Relaxed structures: Fm-3m LiBr(100) on Pm-3m CsPbCl3(100)

9 cells of LiBr(100) on 4 of CsPbCl3(100), with [01-1] along [010]; the film is strained by −2.5% and −2.5% in the plane and +2.0% along its normal. The learned potential PET-MAD placed the film on the substrate, for up to three pairs of terminations. DFT then relaxed up to 6 Å on each side of the interface, with the rest of the substrate held and the rest of the film rigid, and the same atoms of each slab alone.

The interface (63 Br, 48 Cl, 16 Cs, 63 Li and 16 Pb atoms), relaxed in r2SCAN+rVV10:
206
Lattice="11.2503 0 0 0 11.2503 0 0 0 53.76" pbc="T T F"
Cl 2.775 2.801 7.27
Cl 8.401 2.801 7.27
Cl 2.775 8.427 7.27
Cl 8.401 8.427 7.27
Cs 5.617 5.624 7.814
Cs 11.243 5.624 7.814
Cs 5.617 11.249 7.814
Cs 11.243 11.249 7.814
Pb 2.801 2.815 10.04
Pb 8.426 2.815 10.04
Pb 2.801 8.44 10.04
Pb 8.426 8.44 10.04
Cl 2.793 0.001 10.174
Cl 8.418 0.001 10.174
Cl 5.617 2.798 10.178
Cl 11.242 2.798 10.178
Cl 2.793 5.627 10.174
Cl 8.418 5.627 10.174
Cl 5.617 8.424 10.178
Cl 11.242 8.424 10.178
Cs 0 0 12.965
Cs 5.625 0 12.965
Cl 2.813 2.813 12.965
Cl 8.438 2.813 12.965
Cs 0 5.625 12.965
Cs 5.625 5.625 12.965
Cl 2.813 8.438 12.965
Cl 8.438 8.438 12.965
Cl 2.813 0 15.778
Cl 8.438 0 15.778
Cl 0 2.813 15.778
Pb 2.813 2.813 15.778
Cl 5.625 2.813 15.778
Pb 8.438 2.813 15.778
Cl 2.813 5.625 15.778
Cl 8.438 5.625 15.778
Cl 0 8.438 15.778
Pb 2.813 8.438 15.778
Cl 5.625 8.438 15.778
Pb 8.438 8.438 15.778
Cs 0 0 18.591
Cs 5.625 0 18.591
Cl 2.813 2.813 18.591
Cl 8.438 2.813 18.591
Cs 0 5.625 18.591
Cs 5.625 5.625 18.591
Cl 2.813 8.438 18.591
Cl 8.438 8.438 18.591
Cl 2.813 0 21.403
Cl 8.438 0 21.403
Cl 0 2.813 21.403
Pb 2.813 2.813 21.403
Cl 5.625 2.813 21.403
Pb 8.438 2.813 21.403
Cl 2.813 5.625 21.403
Cl 8.438 5.625 21.403
Cl 0 8.438 21.403
Pb 2.813 8.438 21.403
Cl 5.625 8.438 21.403
Pb 8.438 8.438 21.403
Cs 0.029 5.623 23.734
Cs 11.232 0.003 24.087
Cs 5.612 5.631 24.091
Cl 8.105 2.43 24.249
Cl 8.1 8.818 24.249
Cl 3.19 2.481 24.256
Cl 3.195 8.768 24.256
Cs 5.624 0.002 24.526
Cl 0.025 2.957 25.906
Cl 2.675 5.625 25.945
Cl 8.591 5.625 25.862
Cl 0.025 8.296 25.898
Pb 2.668 2.957 26.843
Pb 8.596 2.974 26.829
Pb 2.666 8.296 26.842
Pb 8.597 8.279 26.828
Cl 2.426 -0.001 26.928
Cl 5.66 3.237 26.929
Cl 5.66 8.013 26.931
Cl 8.897 11.249 26.931
Li 5.695 3.72 29.318
Li 5.695 7.525 29.316
Li 1.983 11.248 29.334
Li 9.427 11.248 29.3
Br 7.655 5.622 29.622
Br 0.087 1.931 29.658
Br 3.785 5.622 29.684
Br 0.087 9.312 29.652
Br 0.099 5.621 29.761
Br 3.818 1.883 29.893
Br 7.597 1.89 29.89
Br 3.817 9.361 29.893
Br 7.597 9.354 29.89
Li 5.711 11.247 30.088
Li 1.926 3.783 30.202
Li 9.505 3.792 30.184
Li 1.925 7.461 30.201
Li 9.507 7.452 30.183
Li 0.09 1.787 32.577
Li 3.843 1.87 32.629
Li 7.59 1.87 32.626
Br 5.719 3.747 32.646
Li 3.929 5.622 32.552
Li 7.51 5.622 32.615
Br 5.719 7.496 32.646
Li 3.843 9.374 32.629
Li 7.59 9.373 32.626
Li 0.09 9.456 32.586
Br 1.964 11.246 32.647
Br 9.466 11.246 32.644
Br 1.954 3.757 32.697
Br 9.478 3.76 32.687
Li 0.094 5.621 32.702
Br 1.954 7.486 32.697
Br 9.478 7.483 32.686
Br 5.716 11.247 32.677
Br 0.091 1.872 35.431
Br 3.841 1.872 35.431
Br 7.591 1.872 35.431
Li 1.966 3.747 35.431
Li 5.716 3.747 35.431
Li 9.466 3.747 35.431
Br 0.091 5.622 35.431
Br 3.841 5.622 35.431
Br 7.591 5.622 35.431
Li 1.966 7.497 35.431
Li 5.716 7.497 35.431
Li 9.466 7.497 35.431
Br 0.091 9.372 35.431
Br 3.841 9.372 35.431
Br 7.591 9.372 35.431
Li 1.966 11.247 35.431
Li 5.716 11.247 35.431
Li 9.466 11.247 35.431
Li 0.091 1.872 38.206
Li 3.841 1.872 38.206
Li 7.591 1.872 38.206
Br 1.966 3.747 38.206
Br 5.716 3.747 38.206
Br 9.466 3.747 38.206
Li 0.091 5.622 38.206
Li 3.841 5.622 38.206
Li 7.591 5.622 38.206
Br 1.966 7.497 38.206
Br 5.716 7.497 38.206
Br 9.466 7.497 38.206
Li 0.091 9.372 38.206
Li 3.841 9.372 38.206
Li 7.591 9.372 38.206
Br 1.966 11.247 38.206
Br 5.716 11.247 38.206
Br 9.466 11.247 38.206
Br 0.091 1.872 40.981
Br 3.841 1.872 40.981
Br 7.591 1.872 40.981
Li 1.966 3.747 40.981
Li 5.716 3.747 40.981
Li 9.466 3.747 40.981
Br 0.091 5.622 40.981
Br 3.841 5.622 40.981
Br 7.591 5.622 40.981
Li 1.966 7.497 40.981
Li 5.716 7.497 40.981
Li 9.466 7.497 40.981
Br 0.091 9.372 40.981
Br 3.841 9.372 40.981
Br 7.591 9.372 40.981
Li 1.966 11.247 40.981
Li 5.716 11.247 40.981
Li 9.466 11.247 40.981
Br 1.974 3.744 43.706
Br 5.724 3.744 43.706
Br 9.474 3.744 43.706
Br 1.974 7.494 43.706
Br 5.724 7.494 43.706
Br 9.474 7.494 43.706
Br 1.974 11.244 43.706
Br 5.724 11.244 43.706
Br 9.474 11.244 43.706
Li 0.104 1.876 43.804
Li 3.854 1.876 43.804
Li 7.604 1.876 43.804
Li 0.104 5.626 43.804
Li 3.854 5.626 43.804
Li 7.604 5.626 43.804
Li 0.104 9.376 43.804
Li 3.854 9.376 43.804
Li 7.604 9.376 43.804
Li 1.963 3.747 46.28
Li 5.713 3.747 46.28
Li 9.463 3.747 46.28
Li 1.963 7.497 46.28
Li 5.713 7.497 46.28
Li 9.463 7.497 46.28
Li 1.963 11.247 46.28
Li 5.713 11.247 46.28
Li 9.463 11.247 46.28
Br 0.087 1.867 46.538
Br 3.837 1.867 46.538
Br 7.587 1.867 46.538
Br 0.087 5.618 46.538
Br 3.837 5.618 46.538
Br 7.587 5.618 46.538
Br 0.087 9.368 46.538
Br 3.837 9.368 46.538
Br 7.587 9.368 46.538

The strained slab of Fm-3m LiBr(100) alone (63 Br and 63 Li atoms), relaxed in r2SCAN+rVV10:
126
Lattice="11.2503 0 0 0 11.2503 0 0 0 30.24" pbc="T T F"
Br 0.105 1.868 6.783
Br 3.854 1.867 6.785
Br 7.6 1.866 6.784
Br 0.102 5.615 6.785
Br 3.853 5.62 6.785
Br 7.606 5.619 6.785
Br 0.103 9.37 6.784
Br 3.852 9.365 6.784
Br 7.606 9.368 6.782
Li 1.979 0.006 7.047
Li 9.482 0.001 7.047
Li 1.972 3.749 7.047
Li 5.726 3.75 7.048
Li 9.479 3.751 7.046
Li 1.979 7.503 7.046
Li 5.731 7.502 7.047
Li 9.482 7.503 7.047
Li 5.734 11.249 7.048
Li 0.098 1.873 9.527
Li 3.85 1.872 9.508
Li 7.601 1.87 9.51
Li 0.1 5.622 9.514
Li 3.851 5.621 9.505
Li 7.599 5.623 9.507
Li 0.103 9.372 9.51
Li 3.85 9.372 9.506
Li 7.599 9.371 9.518
Br 1.978 3.742 9.627
Br 5.727 3.742 9.626
Br 9.477 3.744 9.627
Br 1.977 7.493 9.628
Br 5.726 7.493 9.627
Br 9.477 7.491 9.628
Br 1.976 11.242 9.627
Br 5.727 11.242 9.626
Br 9.476 11.242 9.627
Br 0.1 1.87 12.351
Br 3.85 1.87 12.351
Br 7.6 1.87 12.351
Li 1.975 3.745 12.351
Li 5.725 3.745 12.351
Li 9.475 3.745 12.351
Br 0.1 5.62 12.351
Br 3.85 5.62 12.351
Br 7.6 5.62 12.351
Li 1.975 7.495 12.351
Li 5.725 7.495 12.351
Li 9.475 7.495 12.351
Br 0.1 9.37 12.351
Br 3.85 9.37 12.351
Br 7.6 9.37 12.351
Li 1.975 11.245 12.351
Li 5.725 11.245 12.351
Li 9.475 11.245 12.351
Li 0.1 1.87 15.126
Li 3.85 1.87 15.126
Li 7.6 1.87 15.126
Br 1.975 3.745 15.126
Br 5.725 3.745 15.126
Br 9.475 3.745 15.126
Li 0.1 5.62 15.126
Li 3.85 5.62 15.126
Li 7.6 5.62 15.126
Br 1.975 7.495 15.126
Br 5.725 7.495 15.126
Br 9.475 7.495 15.126
Li 0.1 9.37 15.126
Li 3.85 9.37 15.126
Li 7.6 9.37 15.126
Br 1.975 11.245 15.126
Br 5.725 11.245 15.126
Br 9.475 11.245 15.126
Br 0.1 1.87 17.901
Br 3.85 1.87 17.901
Br 7.6 1.87 17.901
Li 1.975 3.745 17.901
Li 5.725 3.745 17.901
Li 9.475 3.745 17.901
Br 0.1 5.62 17.901
Br 3.85 5.62 17.901
Br 7.6 5.62 17.901
Li 1.975 7.495 17.901
Li 5.725 7.495 17.901
Li 9.475 7.495 17.901
Br 0.1 9.37 17.901
Br 3.85 9.37 17.901
Br 7.6 9.37 17.901
Li 1.975 11.245 17.901
Li 5.725 11.245 17.901
Li 9.475 11.245 17.901
Br 1.983 3.742 20.626
Br 5.733 3.742 20.626
Br 9.483 3.742 20.626
Br 1.983 7.492 20.626
Br 5.733 7.492 20.626
Br 9.483 7.492 20.626
Br 1.983 11.242 20.626
Br 5.733 11.242 20.626
Br 9.483 11.242 20.626
Li 0.114 1.874 20.724
Li 3.864 1.874 20.724
Li 7.614 1.874 20.724
Li 0.114 5.625 20.724
Li 3.864 5.625 20.724
Li 7.614 5.625 20.724
Li 0.114 9.375 20.724
Li 3.864 9.375 20.724
Li 7.614 9.375 20.724
Li 1.972 3.745 23.2
Li 5.722 3.745 23.2
Li 9.472 3.745 23.2
Li 1.972 7.495 23.2
Li 5.722 7.495 23.2
Li 9.472 7.495 23.2
Li 1.972 11.245 23.2
Li 5.722 11.245 23.2
Li 9.472 11.245 23.2
Br 0.096 1.866 23.458
Br 3.847 1.866 23.458
Br 7.597 1.866 23.458
Br 0.096 5.616 23.458
Br 3.847 5.616 23.458
Br 7.597 5.616 23.458
Br 0.096 9.366 23.458
Br 3.847 9.366 23.458
Br 7.597 9.366 23.458

The interface (63 Br, 48 Cl, 16 Cs, 63 Li and 16 Pb atoms), relaxed in r2SCAN+rVV10:
206
Lattice="11.2503 0 0 0 11.2503 0 0 0 53.76" pbc="T T F"
Pb 2.801 2.806 7.308
Pb 8.427 2.806 7.308
Pb 2.801 8.431 7.308
Pb 8.427 8.431 7.308
Cl 5.622 2.8 7.701
Cl 11.247 2.8 7.701
Cl 2.805 5.62 7.702
Cl 8.431 5.62 7.702
Cl 5.622 8.426 7.701
Cl 11.247 8.426 7.701
Cl 2.805 11.245 7.702
Cl 8.431 11.245 7.702
Cl 2.81 2.803 9.983
Cl 8.435 2.803 9.983
Cs 5.623 5.618 10.03
Cs 11.249 5.618 10.03
Cl 2.81 8.428 9.983
Cl 8.435 8.428 9.983
Cs 5.623 11.243 10.03
Cs 11.249 11.243 10.03
Cl 2.813 0 12.854
Cl 8.438 0 12.854
Cl 0 2.813 12.854
Pb 2.813 2.813 12.854
Cl 5.625 2.813 12.854
Pb 8.438 2.813 12.854
Cl 2.813 5.625 12.854
Cl 8.438 5.625 12.854
Cl 0 8.438 12.854
Pb 2.813 8.438 12.854
Cl 5.625 8.438 12.854
Pb 8.438 8.438 12.854
Cs 0 0 15.666
Cs 5.625 0 15.666
Cl 2.813 2.813 15.666
Cl 8.438 2.813 15.666
Cs 0 5.625 15.666
Cs 5.625 5.625 15.666
Cl 2.813 8.438 15.666
Cl 8.438 8.438 15.666
Cl 2.813 0 18.479
Cl 8.438 0 18.479
Cl 0 2.813 18.479
Pb 2.813 2.813 18.479
Cl 5.625 2.813 18.479
Pb 8.438 2.813 18.479
Cl 2.813 5.625 18.479
Cl 8.438 5.625 18.479
Cl 0 8.438 18.479
Pb 2.813 8.438 18.479
Cl 5.625 8.438 18.479
Pb 8.438 8.438 18.479
Cs 0 0 21.292
Cs 5.625 0 21.292
Cl 2.813 2.813 21.292
Cl 8.438 2.813 21.292
Cs 0 5.625 21.292
Cs 5.625 5.625 21.292
Cl 2.813 8.438 21.292
Cl 8.438 8.438 21.292
Cl 11.247 2.717 23.747
Cl 8.343 5.631 23.72
Cl 11.246 8.54 23.738
Cl 2.931 5.631 23.786
Pb 2.782 2.842 24.162
Pb 8.456 2.841 24.166
Pb 2.782 8.421 24.164
Pb 8.455 8.423 24.168
Cl 2.88 0.006 24.28
Cl 5.623 2.753 24.337
Cl 8.384 0.007 24.427
Cl 5.621 8.514 24.369
Cs 11.246 5.632 25.974
Cs 5.739 5.625 26.461
Cs 0.054 11.246 26.467
Cs 5.58 0.022 26.724
Cl 2.271 3.191 26.889
Cl 8.797 3.375 26.89
Cl 8.824 7.915 26.891
Cl 2.238 8.102 26.888
Li 1.879 3.694 29.291
Li 9.239 3.716 29.299
Li 1.874 7.605 29.29
Li 9.243 7.583 29.302
Br 11.19 5.648 29.53
Br 3.738 5.652 29.641
Br 11.171 1.849 29.69
Br 7.388 5.652 29.735
Br 11.171 9.45 29.703
Br 3.736 1.838 29.841
Br 7.362 1.844 29.811
Br 3.735 9.466 29.831
Br 7.363 9.461 29.803
Li 9.281 0.027 30.137
Li 5.546 3.763 30.147
Li 5.547 7.543 30.141
Li 1.814 0.028 30.156
Li 5.554 0.026 30.322
Li 11.176 5.653 32.353
Li 3.635 1.941 32.627
Li 7.464 1.943 32.626
Li 11.173 1.98 32.576
Br 1.795 3.785 32.555
Br 9.307 3.782 32.563
Li 3.598 5.653 32.586
Li 7.502 5.653 32.574
Br 1.796 7.52 32.556
Br 9.307 7.523 32.563
Li 11.174 9.326 32.574
Li 3.635 9.364 32.626
Li 7.464 9.362 32.626
Br 1.78 0.028 32.665
Br 9.313 0.028 32.654
Br 5.547 3.795 32.66
Br 5.547 7.512 32.657
Br 5.553 0.027 32.76
Li 1.799 0.028 35.398
Li 5.549 0.028 35.398
Li 9.299 0.028 35.398
Br 3.674 1.903 35.398
Br 7.424 1.903 35.398
Br 11.174 1.903 35.398
Li 1.799 3.778 35.398
Li 5.549 3.778 35.398
Li 9.299 3.778 35.398
Br 3.674 5.653 35.398
Br 7.424 5.653 35.398
Br 11.174 5.653 35.398
Li 1.799 7.528 35.398
Li 5.549 7.528 35.398
Li 9.299 7.528 35.398
Br 3.674 9.403 35.398
Br 7.424 9.403 35.398
Br 11.174 9.403 35.398
Br 1.799 0.028 38.173
Br 5.549 0.028 38.173
Br 9.299 0.028 38.173
Li 3.674 1.903 38.173
Li 7.424 1.903 38.173
Li 11.174 1.903 38.173
Br 1.799 3.778 38.173
Br 5.549 3.778 38.173
Br 9.299 3.778 38.173
Li 3.674 5.653 38.173
Li 7.424 5.653 38.173
Li 11.174 5.653 38.173
Br 1.799 7.528 38.173
Br 5.549 7.528 38.173
Br 9.299 7.528 38.173
Li 3.674 9.403 38.173
Li 7.424 9.403 38.173
Li 11.174 9.403 38.173
Li 1.799 0.028 40.948
Li 5.549 0.028 40.948
Li 9.299 0.028 40.948
Br 3.674 1.903 40.948
Br 7.424 1.903 40.948
Br 11.174 1.903 40.948
Li 1.799 3.778 40.948
Li 5.549 3.778 40.948
Li 9.299 3.778 40.948
Br 3.674 5.653 40.948
Br 7.424 5.653 40.948
Br 11.174 5.653 40.948
Li 1.799 7.528 40.948
Li 5.549 7.528 40.948
Li 9.299 7.528 40.948
Br 3.674 9.403 40.948
Br 7.424 9.403 40.948
Br 11.174 9.403 40.948
Br 1.806 0.025 43.673
Br 5.556 0.025 43.673
Br 9.307 0.025 43.673
Br 1.806 3.775 43.673
Br 5.556 3.775 43.673
Br 9.307 3.775 43.673
Br 1.806 7.525 43.673
Br 5.556 7.525 43.673
Br 9.307 7.525 43.673
Li 3.687 1.908 43.771
Li 7.437 1.908 43.771
Li 11.187 1.908 43.771
Li 3.687 5.658 43.771
Li 7.437 5.658 43.771
Li 11.187 5.658 43.771
Li 3.687 9.408 43.771
Li 7.437 9.408 43.771
Li 11.187 9.408 43.771
Li 1.795 0.028 46.247
Li 5.545 0.028 46.247
Li 9.295 0.028 46.247
Li 1.795 3.778 46.247
Li 5.545 3.778 46.247
Li 9.295 3.778 46.247
Li 1.795 7.528 46.247
Li 5.545 7.528 46.247
Li 9.295 7.528 46.247
Br 3.67 1.899 46.505
Br 7.42 1.899 46.505
Br 11.17 1.899 46.505
Br 3.67 5.649 46.505
Br 7.42 5.649 46.505
Br 11.17 5.649 46.505
Br 3.67 9.399 46.505
Br 7.42 9.399 46.505
Br 11.17 9.399 46.505
